Relaxed structures from a DFT study of Ge on Ir's site at the 1/2⟨110⟩ edge dislocation in Ir (Fm-3m)

They can include metastable forms and reference structures, such as a clean host or a free molecule. Learned potentials proposed many of the starting structures, and made any amorphous part.

The defect in the dipole's cell (GeIr743), relaxed in PBEsol with the first 502 atoms held:
744
Lattice="42.242 0 0 0.0701 26.5451 2.3458 0 0 9.383" pbc="T T T"
Ir 19.674 1.133 0.743
Ir 2.668 1.22 0.73
Ir 16.853 1.278 0.72
Ir 5.489 1.352 0.706
Ir 8.315 1.439 0.677
Ir 11.181 1.449 0.669
Ir 14.026 1.4 0.69
Ir 28.224 7.383 0.734
Ir 30.926 7.353 0.733
Ir 33.63 7.372 0.733
Ir 36.332 7.435 0.734
Ir 25.526 7.457 0.736
Ir 39.026 7.532 0.736
Ir 22.84 7.565 0.741
Ir 41.702 7.654 0.747
Ir 36.507 0.834 0.788
Ir 39.303 0.955 0.769
Ir 42.103 1.085 0.75
Ir 20.177 7.7 0.76
Ir 2.107 7.796 0.775
Ir 17.555 7.863 0.803
Ir 4.707 7.96 0.83
Ir 7.276 8.044 0.896
Ir 9.841 8.022 0.949
Ir 12.414 8.031 0.931
Ir 14.977 8.009 0.867
Ir 6.8 3.602 1.431
Ir 9.733 3.622 1.377
Ir 12.665 3.618 1.392
Ir 26.747 3.003 1.547
Ir 23.969 3.109 1.533
Ir 37.836 3.08 1.538
Ir 21.181 3.238 1.515
Ir 40.616 3.198 1.523
Ir 1.162 3.329 1.503
Ir 18.383 3.382 1.49
Ir 3.962 3.468 1.474
Ir 15.565 3.534 1.456
Ir 34.949 9.616 1.505
Ir 37.622 9.698 1.511
Ir 40.283 9.813 1.522
Ir 0.686 9.95 1.541
Ir 21.604 9.854 1.529
Ir 40.096 16.521 1.542
Ir 29.52 2.937 1.554
Ir 32.292 2.931 1.555
Ir 35.063 2.984 1.55
Ir 18.97 10.005 1.554
Ir 3.313 10.1 1.57
Ir 5.931 10.223 1.606
Ir 13.737 10.248 1.623
Ir 16.351 10.158 1.589
Ir 8.541 10.271 1.633
Ir 11.137 10.272 1.638
Ir 0.492 16.664 1.564
Ir 3.149 16.787 1.577
Ir 16.514 16.827 1.579
Ir 5.818 16.881 1.584
Ir 8.494 16.936 1.588
Ir 11.169 16.945 1.59
Ir 13.844 16.908 1.586
Ir 8.284 5.759 2.011
Ir 11.192 5.761 1.983
Ir 14.15 5.728 2.069
Ir 17.116 5.632 2.23
Ir 5.264 5.703 2.182
Ir 30.916 5.138 2.314
Ir 25.435 5.249 2.306
Ir 28.178 5.171 2.312
Ir 33.652 5.159 2.313
Ir 36.393 5.227 2.308
Ir 39.138 5.327 2.3
Ir 22.684 5.359 2.296
Ir 41.892 5.447 2.288
Ir 19.923 5.49 2.277
Ir 2.424 5.579 2.26
Ir 38.904 11.98 2.296
Ir 41.544 12.115 2.315
Ir 1.937 12.261 2.339
Ir 41.312 18.822 2.337
Ir 40.864 25.39 2.347
Ir 1.424 25.523 2.329
Ir 4.221 25.648 2.309
Ir 18.241 25.573 2.321
Ir 7.017 25.749 2.291
Ir 15.44 25.696 2.301
Ir 9.823 25.798 2.282
Ir 12.638 25.779 2.285
Ir 17.726 12.317 2.352
Ir 4.569 12.395 2.368
Ir 15.094 12.433 2.383
Ir 7.204 12.476 2.398
Ir 9.835 12.503 2.415
Ir 12.462 12.49 2.409
Ir 1.739 18.95 2.353
Ir 4.428 19.056 2.357
Ir 7.128 19.131 2.358
Ir 15.235 19.091 2.356
Ir 9.832 19.166 2.358
Ir 12.534 19.152 2.358
Ir 38.052 25.254 2.368
Ir 6.901 1.404 3.036
Ir 12.611 1.437 3.022
Ir 9.741 1.451 3.015
Ir 35.109 0.785 3.143
Ir 37.904 0.892 3.124
Ir 40.702 1.019 3.105
Ir 21.08 1.062 3.099
Ir 1.263 1.153 3.086
Ir 18.266 1.205 3.077
Ir 4.078 1.289 3.065
Ir 15.44 1.345 3.052
Ir 26.874 7.415 3.08
Ir 29.575 7.362 3.079
Ir 32.278 7.357 3.079
Ir 34.981 7.399 3.079
Ir 24.181 7.507 3.083
Ir 37.68 7.48 3.08
Ir 21.505 7.63 3.094
Ir 40.367 7.59 3.086
Ir 0.788 7.722 3.104
Ir 18.86 7.777 3.123
Ir 3.413 7.877 3.145
Ir 40.161 14.284 3.102
Ir 0.554 14.429 3.126
Ir 3.196 14.561 3.144
Ir 16.465 14.604 3.149
Ir 0.226 21.094 3.146
Ir 2.979 21.211 3.135
Ir 5.723 21.307 3.128
Ir 13.938 21.339 3.125
Ir 16.682 21.254 3.132
Ir 8.463 21.368 3.123
Ir 11.2 21.38 3.123
Ir 16.264 7.949 3.179
Ir 5.994 8.019 3.209
Ir 13.695 8.034 3.247
Ir 5.849 14.661 3.157
Ir 8.505 14.715 3.168
Ir 11.159 14.723 3.171
Ir 13.813 14.687 3.163
Ir 39.701 20.963 3.17
Ir 8.557 8.041 3.273
Ir 11.129 8.018 3.297
Ir 8.262 3.624 3.741
Ir 11.193 3.619 3.722
Ir 19.783 3.308 3.849
Ir 2.56 3.398 3.836
Ir 5.374 3.54 3.803
Ir 16.979 3.456 3.82
Ir 14.134 3.597 3.773
Ir 30.906 2.926 3.9
Ir 28.134 2.964 3.897
Ir 33.677 2.951 3.899
Ir 36.449 3.028 3.89
Ir 25.36 3.052 3.886
Ir 39.225 3.137 3.877
Ir 22.576 3.172 3.871
Ir 42.009 3.262 3.859
Ir 36.286 9.652 3.853
Ir 38.954 9.752 3.861
Ir 20.285 9.927 3.886
Ir 41.608 9.879 3.876
Ir 2.001 10.024 3.9
Ir 17.659 10.085 3.916
Ir 4.623 10.17 3.934
Ir 41.413 16.594 3.9
Ir 1.818 16.728 3.917
Ir 4.482 16.838 3.927
Ir 7.156 16.914 3.933
Ir 9.832 16.946 3.935
Ir 12.507 16.933 3.934
Ir 15.18 16.873 3.929
Ir 40.962 23.214 3.93
Ir 1.507 23.342 3.911
Ir 18.154 23.39 3.906
Ir 4.286 23.459 3.897
Ir 7.058 23.548 3.886
Ir 15.374 23.501 3.892
Ir 9.83 23.593 3.882
Ir 12.601 23.575 3.884
Ir 15.043 10.213 3.953
Ir 7.238 10.257 3.968
Ir 9.84 10.274 3.984
Ir 12.435 10.265 3.979
Ir 9.744 5.763 4.33
Ir 6.777 5.737 4.43
Ir 12.648 5.752 4.35
Ir 15.676 5.691 4.517
Ir 24.061 5.301 4.647
Ir 37.765 5.274 4.65
Ir 21.305 5.423 4.634
Ir 40.514 5.385 4.641
Ir 1.031 5.513 4.623
Ir 3.833 5.646 4.58
Ir 18.526 5.561 4.604
Ir 37.58 11.921 4.634
Ir 5.619 25.703 4.646
Ir 14.04 25.745 4.637
Ir 8.418 25.781 4.63
Ir 11.232 25.798 4.628
Ir 29.547 5.148 4.66
Ir 32.284 5.142 4.66
Ir 26.807 5.205 4.655
Ir 35.022 5.188 4.657
Ir 40.225 12.045 4.651
Ir 0.62 12.187 4.672
Ir 19.04 12.241 4.683
Ir 3.253 12.332 4.699
Ir 5.886 12.443 4.729
Ir 16.41 12.382 4.713
Ir 13.778 12.468 4.744
Ir 39.99 18.75 4.668
Ir 0.401 18.888 4.692
Ir 3.081 19.006 4.701
Ir 16.582 19.046 4.701
Ir 5.777 19.098 4.703
Ir 13.885 19.127 4.703
Ir 8.48 19.154 4.704
Ir 11.183 19.165 4.704
Ir 39.46 25.323 4.703
Ir 19.644 25.504 4.677
Ir 42.266 25.457 4.684
Ir 2.823 25.587 4.665
Ir 16.84 25.638 4.656
Ir 8.52 12.495 4.755
Ir 11.148 12.501 4.761
Ir 19.675 1.132 5.434
Ir 42.103 1.085 5.442
Ir 2.668 1.22 5.422
Ir 16.853 1.279 5.411
Ir 5.489 1.353 5.398
Ir 8.315 1.439 5.369
Ir 11.181 1.449 5.36
Ir 14.027 1.4 5.381
Ir 28.224 7.383 5.425
Ir 30.926 7.353 5.424
Ir 33.63 7.372 5.425
Ir 36.332 7.435 5.425
Ir 25.526 7.457 5.427
Ir 39.026 7.532 5.428
Ir 22.84 7.565 5.433
Ir 41.702 7.653 5.439
Ir 38.845 14.211 5.434
Ir 36.507 0.834 5.479
Ir 39.303 0.955 5.46
Ir 20.177 7.7 5.451
Ir 2.107 7.796 5.467
Ir 17.555 7.863 5.494
Ir 4.706 7.96 5.521
Ir 41.478 14.357 5.46
Ir 1.874 14.498 5.481
Ir 17.789 14.546 5.487
Ir 4.521 14.617 5.497
Ir 7.177 14.694 5.509
Ir 9.832 14.725 5.517
Ir 12.485 14.711 5.514
Ir 15.139 14.652 5.502
Ir 41.089 21.03 5.501
Ir 1.604 21.155 5.486
Ir 4.352 21.263 5.477
Ir 7.094 21.343 5.471
Ir 15.309 21.3 5.474
Ir 9.832 21.38 5.468
Ir 12.568 21.366 5.469
Ir 7.276 8.044 5.588
Ir 9.841 8.022 5.641
Ir 12.414 8.031 5.622
Ir 14.977 8.009 5.559
Ir 15.564 3.534 6.148
Ir 6.8 3.602 6.122
Ir 9.733 3.622 6.068
Ir 12.665 3.618 6.084
Ir 29.52 2.937 6.245
Ir 32.292 2.931 6.246
Ir 26.747 3.003 6.238
Ir 35.063 2.984 6.241
Ir 23.969 3.109 6.225
Ir 37.836 3.08 6.229
Ir 21.181 3.238 6.207
Ir 40.616 3.198 6.214
Ir 1.162 3.329 6.194
Ir 18.384 3.381 6.181
Ir 3.962 3.468 6.166
Ir 34.949 9.616 6.197
Ir 37.622 9.698 6.203
Ir 40.283 9.813 6.213
Ir 0.686 9.95 6.232
Ir 21.604 9.854 6.221
Ir 18.97 10.005 6.245
Ir 40.096 16.521 6.234
Ir 2.897 23.403 6.249
Ir 16.763 23.449 6.244
Ir 5.673 23.508 6.236
Ir 13.988 23.544 6.232
Ir 8.444 23.577 6.229
Ir 11.215 23.592 6.228
Ir 3.313 10.1 6.262
Ir 5.931 10.223 6.298
Ir 13.737 10.248 6.314
Ir 16.351 10.158 6.28
Ir 8.541 10.271 6.324
Ir 11.137 10.272 6.33
Ir 0.492 16.664 6.256
Ir 3.149 16.787 6.269
Ir 16.514 16.827 6.271
Ir 5.818 16.881 6.276
Ir 8.494 16.936 6.28
Ir 11.169 16.945 6.281
Ir 13.844 16.908 6.277
Ir 39.565 23.145 6.288
Ir 0.115 23.28 6.266
Ir 8.284 5.759 6.702
Ir 11.192 5.761 6.675
Ir 14.15 5.728 6.76
Ir 17.116 5.632 6.922
Ir 5.264 5.703 6.873
Ir 30.916 5.138 7.006
Ir 25.435 5.249 6.998
Ir 28.178 5.17 7.004
Ir 33.652 5.159 7.005
Ir 36.393 5.227 7
Ir 39.138 5.327 6.992
Ir 22.684 5.359 6.987
Ir 41.892 5.447 6.98
Ir 19.923 5.49 6.968
Ir 2.424 5.579 6.952
Ir 38.904 11.98 6.988
Ir 41.544 12.115 7.006
Ir 1.936 12.261 7.031
Ir 17.726 12.317 7.043
Ir 41.312 18.822 7.029
Ir 1.739 18.95 7.044
Ir 4.428 19.056 7.048
Ir 7.128 19.131 7.049
Ir 15.235 19.091 7.048
Ir 9.832 19.166 7.05
Ir 12.534 19.152 7.049
Ir 40.864 25.39 7.039
Ir 1.424 25.523 7.02
Ir 4.221 25.648 7.001
Ir 18.241 25.573 7.013
Ir 7.017 25.749 6.983
Ir 15.441 25.696 6.992
Ir 9.823 25.798 6.973
Ir 12.638 25.779 6.977
Ir 4.569 12.395 7.059
Ir 15.094 12.433 7.075
Ir 7.204 12.476 7.089
Ir 9.835 12.503 7.106
Ir 12.462 12.49 7.101
Ir 38.052 25.254 7.06
Ir 15.44 1.345 7.743
Ir 6.901 1.405 7.728
Ir 12.611 1.437 7.714
Ir 9.741 1.451 7.706
Ir 35.109 0.785 7.834
Ir 37.904 0.892 7.816
Ir 40.702 1.019 7.797
Ir 21.08 1.062 7.791
Ir 1.264 1.153 7.778
Ir 18.266 1.205 7.769
Ir 4.078 1.289 7.756
Ir 26.874 7.415 7.772
Ir 29.575 7.362 7.77
Ir 32.278 7.357 7.77
Ir 34.981 7.399 7.771
Ir 24.181 7.507 7.775
Ir 37.68 7.48 7.772
Ir 21.505 7.63 7.786
Ir 40.367 7.59 7.777
Ir 0.788 7.722 7.796
Ir 18.86 7.777 7.815
Ir 3.413 7.877 7.837
Ir 40.161 14.284 7.794
Ir 0.554 14.429 7.817
Ir 3.196 14.561 7.835
Ir 16.465 14.604 7.841
Ir 5.849 14.661 7.849
Ir 0.226 21.094 7.838
Ir 2.979 21.211 7.827
Ir 5.723 21.307 7.819
Ir 13.938 21.339 7.817
Ir 16.682 21.254 7.824
Ir 8.463 21.368 7.815
Ir 11.2 21.38 7.814
Ir 16.264 7.949 7.87
Ir 5.994 8.019 7.9
Ir 13.695 8.034 7.938
Ir 8.505 14.715 7.86
Ir 11.159 14.723 7.863
Ir 13.813 14.687 7.855
Ir 39.701 20.963 7.862
Ir 8.558 8.041 7.964
Ir 11.129 8.018 7.988
Ir 8.262 3.625 8.433
Ir 11.194 3.619 8.413
Ir 19.783 3.308 8.541
Ir 2.56 3.398 8.527
Ir 5.374 3.54 8.494
Ir 16.979 3.456 8.511
Ir 14.134 3.597 8.465
Ir 36.286 9.652 8.545
Ir 30.906 2.926 8.592
Ir 28.134 2.964 8.589
Ir 33.677 2.951 8.591
Ir 36.449 3.028 8.582
Ir 25.359 3.052 8.578
Ir 39.225 3.137 8.568
Ir 22.576 3.172 8.562
Ir 42.009 3.262 8.551
Ir 38.954 9.752 8.553
Ir 20.285 9.927 8.577
Ir 41.608 9.879 8.567
Ir 2.001 10.024 8.591
Ir 17.659 10.085 8.608
Ir 4.623 10.17 8.625
Ir 15.043 10.213 8.644
Ir 41.413 16.594 8.592
Ir 1.818 16.728 8.609
Ir 4.482 16.838 8.619
Ir 7.156 16.914 8.624
Ir 9.832 16.946 8.627
Ir 12.507 16.933 8.625
Ir 15.18 16.873 8.62
Ir 40.962 23.214 8.622
Ir 1.507 23.342 8.603
Ir 18.154 23.39 8.598
Ir 4.286 23.459 8.588
Ir 7.058 23.548 8.577
Ir 15.374 23.501 8.583
Ir 9.83 23.593 8.574
Ir 12.601 23.575 8.575
Ir 7.238 10.257 8.659
Ir 9.84 10.274 8.675
Ir 12.435 10.265 8.671
Ir 9.744 5.764 9.022
Ir 12.648 5.752 9.041
Ir 6.776 5.737 9.122
Ir 15.676 5.691 9.209
Ir 26.807 5.205 9.347
Ir 35.022 5.188 9.348
Ir 24.061 5.301 9.339
Ir 37.765 5.274 9.342
Ir 21.305 5.423 9.326
Ir 40.515 5.385 9.332
Ir 1.031 5.513 9.315
Ir 3.833 5.646 9.271
Ir 18.526 5.561 9.295
Ir 37.58 11.921 9.326
Ir 40.225 12.045 9.342
Ir 16.84 25.638 9.348
Ir 5.619 25.703 9.337
Ir 14.04 25.745 9.329
Ir 8.418 25.781 9.322
Ir 11.232 25.798 9.319
Ir 29.547 5.148 9.351
Ir 32.284 5.142 9.352
Ir 0.62 12.187 9.363
Ir 19.04 12.241 9.374
Ir 3.253 12.332 9.39
Ir 5.886 12.443 9.421
Ir 16.41 12.382 9.404
Ir 8.52 12.495 9.446
Ir 13.777 12.468 9.436
Ir 39.99 18.75 9.36
Ir 0.401 18.888 9.384
Ir 3.081 19.006 9.393
Ir 16.582 19.046 9.392
Ir 5.777 19.098 9.395
Ir 13.885 19.127 9.395
Ir 8.48 19.154 9.395
Ir 11.183 19.165 9.395
Ir 39.46 25.323 9.395
Ir 19.644 25.504 9.369
Ir 42.266 25.457 9.375
Ir 2.823 25.587 9.356
Ir 11.148 12.501 9.452
Ir 38.845 14.211 10.126
Ir 41.478 14.357 10.152
Ir 1.874 14.498 10.172
Ir 17.789 14.546 10.179
Ir 4.521 14.617 10.188
Ir 7.177 14.694 10.201
Ir 9.832 14.725 10.209
Ir 12.485 14.711 10.206
Ir 15.139 14.652 10.194
Ir 41.089 21.03 10.192
Ir 1.604 21.155 10.178
Ir 4.352 21.263 10.168
Ir 7.094 21.343 10.162
Ir 15.309 21.3 10.166
Ir 9.832 21.38 10.16
Ir 12.568 21.366 10.161
Ir 2.897 23.403 10.941
Ir 16.763 23.449 10.936
Ir 5.673 23.508 10.928
Ir 13.988 23.544 10.924
Ir 8.444 23.577 10.92
Ir 11.215 23.592 10.92
Ir 39.565 23.145 10.979
Ir 0.115 23.28 10.957
Ir 30.891 0.712 0.803
Ir 28.088 0.754 0.799
Ir 33.713 0.755 0.806
Ir 25.29 0.858 0.779
Ir 22.483 0.994 0.762
Ir 26.924 9.63 1.509
Ir 29.598 9.579 1.503
Ir 32.274 9.575 1.502
Ir 24.256 9.726 1.516
Ir 29.645 16.239 1.468
Ir 32.242 16.248 1.454
Ir 27.054 16.257 1.494
Ir 34.851 16.272 1.473
Ir 24.449 16.423 1.53
Ir 37.469 16.376 1.509
Ir 21.819 16.569 1.554
Ir 19.176 16.712 1.571
Ir 30.918 18.502 2.133
Ge 28.419 18.574 2.097
Ir 33.507 18.472 2.164
Ir 36.076 18.519 2.236
Ir 28.287 11.82 2.274
Ir 30.942 11.79 2.267
Ir 33.596 11.811 2.272
Ir 25.634 11.892 2.29
Ir 36.252 11.874 2.282
Ir 22.988 12.016 2.305
Ir 20.355 12.165 2.325
Ir 25.925 18.562 2.292
Ir 23.267 18.722 2.322
Ir 38.673 18.673 2.3
Ir 20.621 18.868 2.346
Ir 21.046 25.436 2.34
Ir 17.934 18.993 2.354
Ir 26.697 25.144 2.38
Ir 29.514 25.056 2.402
Ir 32.416 25.087 2.422
Ir 35.234 25.136 2.392
Ir 23.858 25.294 2.36
Ir 29.633 14.017 3.033
Ir 32.258 14.022 3.026
Ir 34.891 14.056 3.046
Ir 29.49 0.727 3.147
Ir 32.298 0.72 3.149
Ir 26.687 0.801 3.134
Ir 23.889 0.922 3.116
Ir 27.003 14.066 3.058
Ir 37.527 14.146 3.074
Ir 24.371 14.178 3.085
Ir 21.744 14.332 3.113
Ir 19.11 14.48 3.133
Ir 19.431 21.138 3.142
Ir 36.876 20.834 3.229
Ir 24.98 20.865 3.21
Ir 22.189 21.007 3.159
Ir 27.941 20.697 3.334
Ir 30.999 20.772 3.446
Ir 33.915 20.766 3.378
Ir 30.936 9.571 3.848
Ir 33.611 9.59 3.849
Ir 28.349 16.251 3.833
Ir 30.935 16.253 3.801
Ir 33.543 16.255 3.805
Ir 36.158 16.313 3.836
Ir 28.261 9.6 3.851
Ir 25.588 9.673 3.858
Ir 22.927 9.786 3.868
Ir 25.746 16.331 3.852
Ir 38.78 16.447 3.872
Ir 23.129 16.493 3.884
Ir 20.497 16.643 3.909
Ir 17.847 16.773 3.921
Ir 23.737 23.115 3.948
Ir 20.939 23.26 3.924
Ir 26.575 22.945 3.977
Ir 29.437 22.857 4.016
Ir 35.344 22.945 3.989
Ir 38.165 23.075 3.955
Ir 32.474 22.9 4.054
Ir 29.631 18.525 4.447
Ir 32.224 18.485 4.488
Ir 34.801 18.479 4.549
Ir 26.959 11.846 4.627
Ir 29.616 11.798 4.614
Ir 32.269 11.796 4.613
Ir 34.925 11.836 4.622
Ir 24.31 11.95 4.641
Ir 24.538 18.631 4.642
Ir 37.377 18.587 4.617
Ir 21.671 12.09 4.66
Ir 27.076 18.439 4.652
Ir 21.923 18.796 4.687
Ir 19.265 18.933 4.697
Ir 28.112 25.09 4.747
Ir 25.281 25.209 4.71
Ir 36.646 25.191 4.724
Ir 22.453 25.365 4.695
Ir 30.95 25.046 4.751
Ir 33.828 25.1 4.757
Ir 28.317 14.024 5.395
Ir 30.945 14.016 5.371
Ir 33.575 14.03 5.379
Ir 25.686 14.112 5.419
Ir 36.21 14.092 5.405
Ir 23.056 14.254 5.447
Ir 30.897 0.72 5.497
Ir 28.088 0.755 5.488
Ir 33.709 0.75 5.492
Ir 25.289 0.859 5.472
Ir 22.485 0.992 5.452
Ir 20.426 14.407 5.469
Ir 23.582 20.934 5.522
Ir 38.298 20.896 5.534
Ir 20.806 21.076 5.495
Ir 18.055 21.2 5.483
Ir 26.466 20.798 5.628
Ir 35.394 20.795 5.655
Ir 29.499 20.762 5.775
Ir 32.441 20.757 5.774
Ir 32.246 16.246 6.147
Ir 26.924 9.63 6.201
Ir 29.598 9.579 6.195
Ir 32.273 9.575 6.194
Ir 24.256 9.727 6.207
Ir 29.655 16.249 6.157
Ir 27.051 16.275 6.193
Ir 34.853 16.272 6.165
Ir 24.434 16.406 6.218
Ir 37.471 16.373 6.2
Ir 21.814 16.568 6.246
Ir 19.174 16.711 6.262
Ir 25.143 23.034 6.303
Ir 36.759 23.005 6.316
Ir 22.338 23.19 6.279
Ir 19.545 23.327 6.26
Ir 28.002 22.892 6.362
Ir 30.97 22.89 6.381
Ir 33.903 22.908 6.374
Ir 30.956 18.512 6.799
Ir 28.389 18.478 6.879
Ir 33.525 18.472 6.856
Ir 36.089 18.518 6.929
Ir 28.288 11.823 6.963
Ir 30.944 11.79 6.958
Ir 33.597 11.81 6.963
Ir 25.634 11.894 6.981
Ir 36.253 11.873 6.974
Ir 22.989 12.016 6.997
Ir 20.356 12.166 7.017
Ir 25.826 18.548 6.961
Ir 23.239 18.719 7.016
Ir 38.677 18.672 6.991
Ir 20.6 18.867 7.036
Ir 17.927 18.993 7.046
Ir 21.046 25.436 7.031
Ir 26.69 25.147 7.069
Ir 29.531 25.064 7.101
Ir 32.394 25.072 7.102
Ir 35.236 25.137 7.086
Ir 23.866 25.29 7.051
Ir 29.635 14.02 7.724
Ir 32.261 14.02 7.716
Ir 34.893 14.053 7.737
Ir 29.488 0.727 7.839
Ir 32.308 0.73 7.845
Ir 26.689 0.802 7.826
Ir 23.888 0.923 7.808
Ir 27.001 14.065 7.755
Ir 37.528 14.146 7.765
Ir 24.369 14.179 7.778
Ir 21.742 14.332 7.805
Ir 19.109 14.48 7.825
Ir 19.433 21.14 7.837
Ir 36.881 20.834 7.92
Ir 24.966 20.863 7.887
Ir 22.186 21.009 7.854
Ir 28.081 20.769 8.137
Ir 30.978 20.765 8.117
Ir 33.889 20.77 8.087
Ir 28.261 9.602 8.542
Ir 30.937 9.571 8.539
Ir 33.611 9.593 8.541
Ir 25.588 9.673 8.549
Ir 30.953 16.242 8.499
Ir 28.36 16.258 8.515
Ir 33.549 16.252 8.5
Ir 36.162 16.313 8.527
Ir 22.928 9.789 8.56
Ir 25.743 16.336 8.551
Ir 38.781 16.446 8.564
Ir 23.132 16.494 8.583
Ir 20.499 16.643 8.602
Ir 17.847 16.773 8.613
Ir 23.738 23.119 8.638
Ir 38.167 23.076 8.646
Ir 20.941 23.261 8.615
Ir 26.571 22.941 8.663
Ir 29.526 22.909 8.744
Ir 32.43 22.906 8.733
Ir 35.348 22.942 8.684
Ir 29.683 18.53 9.134
Ir 32.238 18.484 9.17
Ir 34.807 18.481 9.238
Ir 26.961 11.842 9.32
Ir 29.615 11.796 9.305
Ir 32.266 11.803 9.307
Ir 34.924 11.837 9.314
Ir 24.313 11.96 9.336
Ir 27.133 18.479 9.258
Ir 24.568 18.643 9.341
Ir 37.38 18.589 9.308
Ir 21.673 12.091 9.352
Ir 21.932 18.797 9.371
Ir 19.27 18.933 9.389
Ir 28.103 25.089 9.429
Ir 33.822 25.097 9.439
Ir 25.281 25.213 9.406
Ir 36.646 25.191 9.416
Ir 22.452 25.366 9.387
Ir 30.97 25.076 9.459
Ir 28.321 14.038 10.08
Ir 30.949 14.009 10.063
Ir 33.576 14.031 10.071
Ir 25.685 14.108 10.108
Ir 36.21 14.093 10.096
Ir 23.058 14.259 10.14
Ir 20.428 14.408 10.161
Ir 23.577 20.938 10.221
Ir 38.3 20.897 10.227
Ir 20.808 21.076 10.188
Ir 18.053 21.199 10.174
Ir 26.352 20.796 10.252
Ir 35.403 20.797 10.34
Ir 29.631 20.799 10.472
Ir 32.426 20.758 10.466
Ir 27.984 22.863 11.033
Ir 25.15 23.045 11.005
Ir 36.762 23.007 11.008
Ir 22.339 23.191 10.973
Ir 19.545 23.326 10.952
Ir 31.029 22.926 11.114
Ir 33.896 22.909 11.053
